Relaxed structures from a DFT study of the reaction Ru(dmbd)(CO)3 → Ru(dmbd)(CO)2* + CO* (dissociative adsorption; dmbd = 2,3-dimethylbutadiene) on bare Mo(110)

They can include metastable forms and reference structures, such as a clean host or a free molecule. Learned potentials proposed many of the starting structures, and made any amorphous part.

A slab (C9H10Mo64O3Ru), relaxed in r2SCAN+rVV10 with the first 32 atoms held:
87
Lattice="10.8912 0 0 -3.6304 10.2683 0 0 0 27.5" pbc="T T F"
Mo 0.908 1.284 6
Mo 3.63 1.284 6
Mo 6.353 1.284 6
Mo 9.076 1.284 6
Mo 0 3.851 6
Mo 2.723 3.851 6
Mo 5.446 3.851 6
Mo 8.168 3.851 6
Mo -0.908 6.418 6
Mo 1.815 6.418 6
Mo 4.538 6.418 6
Mo 7.261 6.418 6
Mo -1.815 8.985 6
Mo 0.908 8.985 6
Mo 3.63 8.985 6
Mo 6.353 8.985 6
Mo 0 0 8.223
Mo 2.723 0 8.223
Mo 5.446 0 8.223
Mo 8.168 0 8.223
Mo -0.908 2.567 8.223
Mo 1.815 2.567 8.223
Mo 4.538 2.567 8.223
Mo 7.261 2.567 8.223
Mo -1.815 5.134 8.223
Mo 0.908 5.134 8.223
Mo 3.63 5.134 8.223
Mo 6.353 5.134 8.223
Mo -2.723 7.701 8.223
Mo 0 7.701 8.223
Mo 2.723 7.701 8.223
Mo 5.446 7.701 8.223
Mo 3.662 1.313 10.417
Mo 6.356 1.301 10.435
Mo 5.471 3.876 10.419
Mo -0.917 6.405 10.439
Mo 4.525 6.426 10.449
Mo 7.248 6.389 10.42
Mo -1.834 8.944 10.414
Mo 0.887 1.295 10.461
Mo 9.093 1.274 10.472
Mo 0.011 3.839 10.469
Mo 8.186 3.838 10.46
Mo 2.731 3.855 10.465
Mo 1.786 6.431 10.465
Mo 0.903 8.986 10.508
Mo 3.602 9.016 10.464
Mo 6.351 8.974 10.466
Mo 2.638 0.054 12.487
Mo 6.36 5.13 12.543
Mo -0.833 2.509 12.617
Mo 4.59 2.606 12.582
Mo 7.239 2.55 12.573
Mo 3.637 5.14 12.563
Mo -1.803 5.155 12.576
Mo 0.896 5.152 12.573
Mo 2.79 7.64 12.65
Mo 8.165 7.646 12.591
Mo 5.427 7.691 12.559
Mo 4.527 10.261 12.584
Mo 1.809 2.619 12.709
Mo 7.209 10.241 12.717
Mo 5.443 0.02 12.824
Mo -0.043 7.698 12.772
C 3.793 1.108 13.995
C -1.587 8.883 14.035
O 3.357 2.333 14.331
C 1.742 8.676 14.272
O -2.882 8.859 14.362
O 2.529 7.822 14.78
Ru 0.044 9.597 14.918
H 1.878 1.193 16.145
C 2.34 0.25 16.419
H 0.563 7.232 16.502
C 0 8.151 16.615
H -1.981 9.746 16.729
H 3.828 2.426 16.768
C 3.676 0.298 16.908
H 5.394 1.619 16.906
H -1.049 8.028 16.853
C 0.725 9.307 17.02
H 2.777 10.005 17.035
C 4.355 1.594 17.231
H 2.581 8.258 17.203
C 2.153 9.222 17.466
H 4.341 1.745 18.316
H 2.189 9.328 18.555

A slab (C9H10Mo64O3Ru), relaxed in r2SCAN+rVV10 with the first 32 atoms held:
87
Lattice="10.8912 0 0 -3.6304 10.2683 0 0 0 27.5" pbc="T T F"
Mo 0.908 1.284 6
Mo 3.63 1.284 6
Mo 6.353 1.284 6
Mo 9.076 1.284 6
Mo 0 3.851 6
Mo 2.723 3.851 6
Mo 5.446 3.851 6
Mo 8.168 3.851 6
Mo -0.908 6.418 6
Mo 1.815 6.418 6
Mo 4.538 6.418 6
Mo 7.261 6.418 6
Mo -1.815 8.985 6
Mo 0.908 8.985 6
Mo 3.63 8.985 6
Mo 6.353 8.985 6
Mo 0 0 8.223
Mo 2.723 0 8.223
Mo 5.446 0 8.223
Mo 8.168 0 8.223
Mo -0.908 2.567 8.223
Mo 1.815 2.567 8.223
Mo 4.538 2.567 8.223
Mo 7.261 2.567 8.223
Mo -1.815 5.134 8.223
Mo 0.908 5.134 8.223
Mo 3.63 5.134 8.223
Mo 6.353 5.134 8.223
Mo -2.723 7.701 8.223
Mo 0 7.701 8.223
Mo 2.723 7.701 8.223
Mo 5.446 7.701 8.223
Mo 0.902 1.269 10.444
Mo 3.592 1.252 10.413
Mo 5.464 3.888 10.412
Mo -0.902 6.411 10.446
Mo 4.554 6.428 10.438
Mo 7.274 6.45 10.42
Mo -1.835 8.963 10.427
Mo 6.366 1.272 10.462
Mo 9.066 1.294 10.47
Mo 0.031 3.836 10.483
Mo 2.729 3.842 10.514
Mo 8.165 3.863 10.456
Mo 1.851 6.412 10.451
Mo 0.9 8.977 10.461
Mo 3.622 9.002 10.464
Mo 6.332 8.997 10.463
Mo 4.628 2.503 12.502
Mo 8.158 7.711 12.543
Mo 0.019 0.013 12.58
Mo 2.674 0.002 12.584
Mo 8.088 0.05 12.614
Mo 9.985 2.557 12.553
Mo 0.805 5.195 12.64
Mo 6.345 5.194 12.583
Mo 9.048 5.151 12.557
Mo 0.005 7.636 12.569
Mo 2.705 7.696 12.58
Mo 5.425 7.666 12.575
Mo 7.328 2.565 12.709
Mo 1.815 10.183 12.711
Mo 3.612 5.101 12.818
Mo 1.848 2.541 12.868
C 3.544 1.427 14.046
C 5.34 3.84 13.973
C 2.242 4.324 14.208
O 6.625 3.95 14.338
O 3.93 0.19 14.357
O 0.978 4.148 14.484
Ru 3.728 3.19 14.986
H 5.981 0.993 16.416
H 1.395 2.441 16.546
H 6.859 2.523 16.514
H 5.715 4.614 16.477
H 2.398 0.269 16.653
C 2.346 2.932 16.721
C 4.764 4.137 16.678
H 4.141 0.035 16.813
C 6.043 1.944 16.946
C 3.474 2.099 16.934
C 4.765 2.724 16.882
H 2.27 3.922 17.149
C 3.298 0.63 17.152
H 4.029 4.768 17.165
H 6.299 1.728 17.989
H 3.17 0.465 18.226

A slab (C9H10Mo64O3Ru), relaxed in r2SCAN+rVV10 with the first 32 atoms held:
87
Lattice="10.8912 0 0 -3.6304 10.2683 0 0 0 27.5" pbc="T T F"
Mo 0.908 1.284 6
Mo 3.63 1.284 6
Mo 6.353 1.284 6
Mo 9.076 1.284 6
Mo 0 3.851 6
Mo 2.723 3.851 6
Mo 5.446 3.851 6
Mo 8.168 3.851 6
Mo -0.908 6.418 6
Mo 1.815 6.418 6
Mo 4.538 6.418 6
Mo 7.261 6.418 6
Mo -1.815 8.985 6
Mo 0.908 8.985 6
Mo 3.63 8.985 6
Mo 6.353 8.985 6
Mo 0 0 8.223
Mo 2.723 0 8.223
Mo 5.446 0 8.223
Mo 8.168 0 8.223
Mo -0.908 2.567 8.223
Mo 1.815 2.567 8.223
Mo 4.538 2.567 8.223
Mo 7.261 2.567 8.223
Mo -1.815 5.134 8.223
Mo 0.908 5.134 8.223
Mo 3.63 5.134 8.223
Mo 6.353 5.134 8.223
Mo -2.723 7.701 8.223
Mo 0 7.701 8.223
Mo 2.723 7.701 8.223
Mo 5.446 7.701 8.223
Mo 0.904 1.27 10.447
Mo 3.593 1.251 10.414
Mo 5.466 3.884 10.412
Mo -0.904 6.411 10.447
Mo 1.849 6.413 10.448
Mo 4.554 6.427 10.438
Mo 7.275 6.448 10.418
Mo -1.836 8.962 10.424
Mo 6.368 1.268 10.46
Mo 9.064 1.295 10.471
Mo 0.03 3.836 10.483
Mo 2.729 3.844 10.516
Mo 8.166 3.861 10.456
Mo 0.898 8.978 10.461
Mo 3.622 9.003 10.464
Mo 6.332 8.997 10.461
Mo 4.635 2.501 12.491
Mo 8.158 7.713 12.541
Mo 0.019 0.01 12.579
Mo 2.671 0.002 12.582
Mo 8.088 0.047 12.613
Mo 9.982 2.562 12.554
Mo 0.799 5.197 12.642
Mo 6.344 5.194 12.578
Mo 9.046 5.154 12.561
Mo 0.002 7.635 12.572
Mo 2.703 7.702 12.574
Mo 5.421 7.666 12.573
Mo 7.322 2.569 12.713
Mo 1.815 10.181 12.721
Mo 3.616 5.085 12.819
Mo 1.837 2.55 12.876
C 3.502 1.425 14.039
C 5.369 3.844 14.024
C 2.21 4.304 14.155
O 3.915 0.191 14.351
O 6.65 3.952 14.352
O 0.951 4.11 14.479
Ru 3.757 3.203 14.953
H 5.203 1.13 16.265
C 4.875 2.135 16.508
H 3.564 5.634 16.459
C 3.965 4.638 16.616
H 3.042 0.211 16.746
H 5.657 2.792 16.868
H 4.999 4.614 16.937
H 1.621 1.242 16.968
C 3.521 2.282 16.954
H 0.899 3.247 17.039
C 3.035 3.624 17.015
H 1.357 4.95 17.053
C 2.661 1.094 17.257
C 1.632 3.96 17.415
H 2.684 0.894 18.333
H 1.563 3.971 18.507

A slab (C9H10Mo64O3Ru), relaxed in r2SCAN+rVV10 with the first 32 atoms held:
87
Lattice="10.8912 0 0 -3.6304 10.2683 0 0 0 27.5" pbc="T T F"
Mo 0.908 1.284 6
Mo 3.63 1.284 6
Mo 6.353 1.284 6
Mo 9.076 1.284 6
Mo 0 3.851 6
Mo 2.723 3.851 6
Mo 5.446 3.851 6
Mo 8.168 3.851 6
Mo -0.908 6.418 6
Mo 1.815 6.418 6
Mo 4.538 6.418 6
Mo 7.261 6.418 6
Mo -1.815 8.985 6
Mo 0.908 8.985 6
Mo 3.63 8.985 6
Mo 6.353 8.985 6
Mo 0 0 8.223
Mo 2.723 0 8.223
Mo 5.446 0 8.223
Mo 8.168 0 8.223
Mo -0.908 2.567 8.223
Mo 1.815 2.567 8.223
Mo 4.538 2.567 8.223
Mo 7.261 2.567 8.223
Mo -1.815 5.134 8.223
Mo 0.908 5.134 8.223
Mo 3.63 5.134 8.223
Mo 6.353 5.134 8.223
Mo -2.723 7.701 8.223
Mo 0 7.701 8.223
Mo 2.723 7.701 8.223
Mo 5.446 7.701 8.223
Mo 0.908 1.264 10.448
Mo 2.688 3.823 10.423
Mo -1.801 8.978 10.449
Mo 3.644 9 10.436
Mo 6.369 9.014 10.429
Mo 3.625 1.276 10.453
Mo 6.356 1.282 10.45
Mo 9.069 1.297 10.462
Mo -0.004 3.832 10.458
Mo 5.439 3.858 10.464
Mo 8.149 3.865 10.452
Mo -0.897 6.414 10.45
Mo 1.831 6.423 10.461
Mo 4.546 6.427 10.453
Mo 7.247 6.424 10.471
Mo 0.925 8.972 10.462
Mo 4.572 2.537 12.575
Mo 7.233 2.609 12.595
Mo 9.952 2.59 12.559
Mo 3.589 5.005 12.601
Mo 0.853 5.196 12.649
Mo 9.035 5.16 12.59
Mo -2.673 7.714 12.553
Mo -0.004 7.727 12.627
Mo 5.421 7.769 12.616
Mo 1.846 10.229 12.596
Mo -0.892 10.264 12.582
Mo 4.555 10.255 12.576
Mo 7.263 10.253 12.557
Mo 1.84 2.499 12.663
Mo 6.392 5.154 12.722
Mo 2.749 7.704 12.683
C 4.227 6.492 13.93
C 1.658 4.192 14.248
O 5.542 6.471 14.307
O 1.573 3.028 14.731
Ru 2.585 5.898 15.074
H -0.383 8.117 15.174
H 1.214 9.482 15.277
H 2.962 9.622 15.559
H -0.998 6.526 15.668
C 3.691 4.578 15.848
C -0.374 7.365 15.975
C 2.025 9.243 15.97
C 2.131 7.785 16.293
O 4.321 3.808 16.413
C 0.999 6.911 16.35
H 4.276 7.792 16.429
H 0.409 4.874 16.685
C 3.387 7.214 16.654
C 1.222 5.58 16.803
H -0.849 7.838 16.843
H 1.832 9.792 16.901
H 3.471 6.597 17.541
H 1.863 5.389 17.655

A slab (C9H10Mo64O3Ru), relaxed in r2SCAN+rVV10 with the first 32 atoms held:
87
Lattice="10.8912 0 0 -3.6304 10.2683 0 0 0 27.5" pbc="T T F"
Mo 0.908 1.284 6
Mo 3.63 1.284 6
Mo 6.353 1.284 6
Mo 9.076 1.284 6
Mo 0 3.851 6
Mo 2.723 3.851 6
Mo 5.446 3.851 6
Mo 8.168 3.851 6
Mo -0.908 6.418 6
Mo 1.815 6.418 6
Mo 4.538 6.418 6
Mo 7.261 6.418 6
Mo -1.815 8.985 6
Mo 0.908 8.985 6
Mo 3.63 8.985 6
Mo 6.353 8.985 6
Mo 0 0 8.223
Mo 2.723 0 8.223
Mo 5.446 0 8.223
Mo 8.168 0 8.223
Mo -0.908 2.567 8.223
Mo 1.815 2.567 8.223
Mo 4.538 2.567 8.223
Mo 7.261 2.567 8.223
Mo -1.815 5.134 8.223
Mo 0.908 5.134 8.223
Mo 3.63 5.134 8.223
Mo 6.353 5.134 8.223
Mo -2.723 7.701 8.223
Mo 0 7.701 8.223
Mo 2.723 7.701 8.223
Mo 5.446 7.701 8.223
Mo 6.319 1.244 10.407
Mo 3.607 1.268 10.438
Mo 8.2 3.889 10.399
Mo -0.885 6.442 10.429
Mo 4.576 6.416 10.43
Mo 7.275 6.436 10.432
Mo 0.888 8.954 10.428
Mo 0.89 1.293 10.466
Mo 9.078 1.272 10.46
Mo 2.741 3.838 10.479
Mo -0.001 3.857 10.494
Mo 5.444 3.851 10.483
Mo 1.858 6.403 10.471
Mo -1.831 8.996 10.455
Mo 3.62 8.983 10.486
Mo 6.341 9.009 10.469
Mo 7.281 2.543 12.466
Mo 2.714 0.011 12.58
Mo 10.818 0.05 12.604
Mo 0.849 5.184 12.6
Mo 9.015 5.197 12.629
Mo 2.739 7.644 12.56
Mo -2.716 7.703 12.576
Mo -0.007 7.684 12.564
Mo 5.432 7.684 12.582
Mo 1.751 10.258 12.612
Mo 1.858 2.543 12.659
Mo 4.522 2.472 12.716
Mo 9.975 2.588 12.682
Mo 6.395 5.209 12.67
Mo 4.517 10.219 12.709
Mo 3.729 5.074 12.756
C 6.125 1.523 14.017
C 7.84 3.991 13.996
C 2.393 4.349 13.988
O 6.606 0.337 14.379
O 9.129 3.913 14.361
O 1.349 3.853 14.505
Ru 6.075 3.386 14.739
H 3.406 3.251 16.034
C 4.451 3.106 16.27
H 3.573 5.598 16.273
H 5.144 6.401 16.265
H 8.202 2.652 16.447
C 7.126 2.762 16.527
H 7.237 6.152 16.532
C 5.21 4.26 16.606
H 4.688 2.139 16.697
C 6.625 4.085 16.747
H 8.561 4.993 16.7
C 4.562 5.605 16.73
H 6.614 1.894 16.925
C 7.549 5.232 17.025
H 4.446 5.851 17.791
H 7.58 5.423 18.103

A slab (C9H10Mo64O3Ru), relaxed in r2SCAN+rVV10 with the first 32 atoms held:
87
Lattice="10.8912 0 0 -3.6304 10.2683 0 0 0 27.5" pbc="T T F"
Mo 0.908 1.284 6
Mo 3.63 1.284 6
Mo 6.353 1.284 6
Mo 9.076 1.284 6
Mo 0 3.851 6
Mo 2.723 3.851 6
Mo 5.446 3.851 6
Mo 8.168 3.851 6
Mo -0.908 6.418 6
Mo 1.815 6.418 6
Mo 4.538 6.418 6
Mo 7.261 6.418 6
Mo -1.815 8.985 6
Mo 0.908 8.985 6
Mo 3.63 8.985 6
Mo 6.353 8.985 6
Mo 0 0 8.223
Mo 2.723 0 8.223
Mo 5.446 0 8.223
Mo 8.168 0 8.223
Mo -0.908 2.567 8.223
Mo 1.815 2.567 8.223
Mo 4.538 2.567 8.223
Mo 7.261 2.567 8.223
Mo -1.815 5.134 8.223
Mo 0.908 5.134 8.223
Mo 3.63 5.134 8.223
Mo 6.353 5.134 8.223
Mo -2.723 7.701 8.223
Mo 0 7.701 8.223
Mo 2.723 7.701 8.223
Mo 5.446 7.701 8.223
Mo 0.877 1.245 10.4
Mo 2.758 3.891 10.406
Mo 5.469 3.866 10.438
Mo 4.558 6.449 10.428
Mo -1.829 8.966 10.432
Mo 0.87 8.987 10.43
Mo 6.331 8.96 10.429
Mo 3.632 1.284 10.484
Mo 6.335 1.295 10.479
Mo 9.078 1.277 10.495
Mo 8.187 3.841 10.466
Mo -0.002 3.862 10.46
Mo -0.896 6.393 10.469
Mo 1.826 6.42 10.486
Mo 7.277 6.406 10.455
Mo 3.588 8.999 10.471
Mo 1.795 2.59 12.465
Mo -1.741 5.083 12.604
Mo 3.693 5.143 12.612
Mo 6.362 5.122 12.579
Mo 0.014 7.719 12.583
Mo 5.452 7.716 12.563
Mo 8.162 7.7 12.577
Mo 2.706 7.757 12.56
Mo -3.569 10.204 12.629
Mo 4.597 10.217 12.599
Mo -0.898 2.545 12.683
Mo 7.219 2.59 12.659
Mo 4.555 2.662 12.715
Mo 0.928 5.183 12.708
Mo -0.949 10.192 12.67
Mo 5.346 0.059 12.758
C 6.685 0.784 13.987
C 1.234 1.148 13.994
C 2.958 3.607 14.021
O -0.056 1.219 14.361
O 2.469 4.79 14.379
O 7.727 1.282 14.507
Ru 3.002 1.744 14.739
H 5.67 1.867 16.036
C 4.624 2.015 16.272
H 0.285 8.987 16.284
H 1.857 9.787 16.251
H 0.874 2.479 16.447
C 1.949 2.366 16.528
H -1.806 9.246 16.515
C 3.862 0.863 16.606
H 0.507 0.143 16.691
C 2.447 1.041 16.744
H 4.39 2.984 16.695
C 0.878 9.785 16.728
H 2.465 3.232 16.925
C -2.113 10.165 17.015
H 1.016 9.55 17.79
H -2.144 9.967 18.091

A slab (C9H10Mo64O3Ru), relaxed in r2SCAN+rVV10 with the first 32 atoms held:
87
Lattice="10.8912 0 0 -3.6304 10.2683 0 0 0 27.5" pbc="T T F"
Mo 0.908 1.284 6
Mo 3.63 1.284 6
Mo 6.353 1.284 6
Mo 9.076 1.284 6
Mo 0 3.851 6
Mo 2.723 3.851 6
Mo 5.446 3.851 6
Mo 8.168 3.851 6
Mo -0.908 6.418 6
Mo 1.815 6.418 6
Mo 4.538 6.418 6
Mo 7.261 6.418 6
Mo -1.815 8.985 6
Mo 0.908 8.985 6
Mo 3.63 8.985 6
Mo 6.353 8.985 6
Mo 0 0 8.223
Mo 2.723 0 8.223
Mo 5.446 0 8.223
Mo 8.168 0 8.223
Mo -0.908 2.567 8.223
Mo 1.815 2.567 8.223
Mo 4.538 2.567 8.223
Mo 7.261 2.567 8.223
Mo -1.815 5.134 8.223
Mo 0.908 5.134 8.223
Mo 3.63 5.134 8.223
Mo 6.353 5.134 8.223
Mo -2.723 7.701 8.223
Mo 0 7.701 8.223
Mo 2.723 7.701 8.223
Mo 5.446 7.701 8.223
Mo 6.387 1.327 10.402
Mo 2.706 3.816 10.416
Mo 5.44 3.876 10.44
Mo 8.179 3.887 10.435
Mo -0.92 6.388 10.424
Mo 0.89 8.947 10.409
Mo -1.827 8.958 10.445
Mo 0.922 1.265 10.474
Mo 3.635 1.272 10.477
Mo 9.07 1.297 10.478
Mo 0.019 3.832 10.465
Mo 1.813 6.41 10.479
Mo 4.531 6.443 10.459
Mo 7.242 6.429 10.482
Mo 3.643 8.979 10.465
Mo 6.331 9.007 10.457
Mo 1.848 10.247 12.474
Mo 10.881 0.01 12.583
Mo -0.844 2.567 12.567
Mo 4.551 2.643 12.634
Mo 7.222 2.659 12.626
Mo -1.759 5.131 12.564
Mo 0.91 5.097 12.568
Mo 3.631 5.128 12.625
Mo -2.694 7.698 12.554
Mo -0.022 7.71 12.611
Mo 8.202 0.024 12.722
Mo 1.884 2.533 12.662
Mo 6.451 5.142 12.668
Mo 2.683 7.717 12.739
Mo 5.35 7.791 12.663
Mo -0.971 10.224 12.69
C 6.01 1.459 13.97
C 4.72 6.081 13.963
C 0.642 9.271 14.007
O 7.29 1.376 14.368
O 1.131 8.103 14.414
O 5.828 6.462 14.478
Ru 4.185 0.908 14.668
H 1.412 0.907 15.726
H 1.624 3.252 15.755
H 3.175 4.063 15.996
C 2.433 0.757 16.059
H 5.236 3.787 16.309
C 3.182 1.924 16.386
C 2.529 3.271 16.37
H 6.16 0.292 16.607
C 5.082 0.413 16.585
H -1.025 10.083 16.566
C 4.579 1.75 16.658
H 6.524 2.635 16.684
C 5.494 2.912 16.907
H 0.894 9.847 16.993
H 2.221 3.533 17.389
H 5.445 3.2 17.962
